Relaxed structures: In0.1875Al0.75Ga0.0625As/GaAs on GaAs(001)

Each layer is strained to the substrate's lattice, and an alloy is one quasirandom cell.

A superlattice of the two layers (Al18As48Ga26In4), relaxed in r2SCAN:
96
Lattice="7.9917 0 0 0 7.9917 0 0 0 34.4333" pbc="T T T"
Al 4 3.992 0.731
Al 4 0.004 0.775
In 7.987 0.004 0.787
Ga 7.988 3.992 0.764
As 2.02 3.986 2.169
As 5.971 3.993 2.187
As 2.1 0.011 2.295
As 5.892 0.003 2.313
Al 2.028 5.961 3.622
Al 2.031 2.033 3.662
Al 5.96 2.032 3.671
Al 5.958 5.961 3.661
As 0.004 2.097 5.029
As 0.017 5.894 4.992
As 3.991 2.009 5.145
As 3.971 5.981 5.107
Al 0.024 4.013 6.539
Al 3.977 4.011 6.547
In 0.025 7.976 6.544
Al 3.971 7.974 6.552
As 5.989 4.096 7.91
As 2.011 3.997 8.006
As 5.895 7.892 8.026
As 2.096 0.003 8.122
Al 2.034 2.035 9.49
In 5.955 2.034 9.485
Al 2.03 5.96 9.487
Al 5.959 5.955 9.483
As 7.989 5.899 10.848
As 0.095 2.091 10.941
As 3.995 5.972 10.97
As 3.894 2.011 11.065
Ga 0.016 4.018 12.413
Al 3.98 4.014 12.448
In 0.015 7.966 12.418
Al 3.978 7.968 12.423
As 6 4 13.845
As 1.992 4.019 13.881
As 5.896 7.988 13.925
As 2.096 7.974 13.962
Al 2.009 2.018 15.308
Al 5.983 2.016 15.298
Al 2.008 5.978 15.346
Al 5.982 5.976 15.307
As 3.999 2.022 16.736
As 7.989 1.998 16.708
As 7.982 5.994 16.725
As 4.005 5.97 16.753
Ga 3.999 0.004 18.141
Ga 7.988 0.004 18.142
Ga 7.988 3.992 18.144
Ga 4 3.992 18.184
As 1.998 0.002 19.558
As 5.994 0.004 19.565
As 1.989 3.994 19.573
As 6.003 3.993 19.581
Ga 1.995 1.995 20.985
Ga 5.997 1.995 20.991
Ga 1.995 5.997 20.981
Ga 5.997 5.997 20.985
As 0.002 1.996 22.405
As 3.995 1.998 22.401
As 0.001 5.996 22.401
As 3.995 5.995 22.398
Ga 0.001 0 23.817
Ga 3.995 0 23.816
Ga 0.001 3.997 23.817
Ga 3.995 3.997 23.816
As 1.996 0 25.23
As 5.996 0 25.229
As 1.998 3.996 25.234
As 5.994 3.996 25.234
Ga 1.996 1.995 26.647
Ga 5.997 1.995 26.647
Ga 1.996 5.997 26.647
Ga 5.996 5.997 26.647
As 0 1.997 28.07
As 3.996 1.988 28.057
As 0.001 5.995 28.069
As 3.996 6.004 28.057
Ga 3.996 3.996 29.448
Ga 0.001 0 29.491
Ga 3.996 0 29.491
Ga 0.001 3.997 29.488
As 1.997 -0.001 30.913
As 2.02 3.997 30.88
As 5.973 3.997 30.877
As 5.996 7.99 30.91
Ga 2.014 2.013 32.312
Ga 5.977 2.012 32.307
Ga 2.015 5.979 32.315
Ga 5.978 5.979 32.312
As 7.989 2.085 33.686
As 7.99 5.907 33.693
As 4 1.989 33.76
As 3.998 6.003 33.768
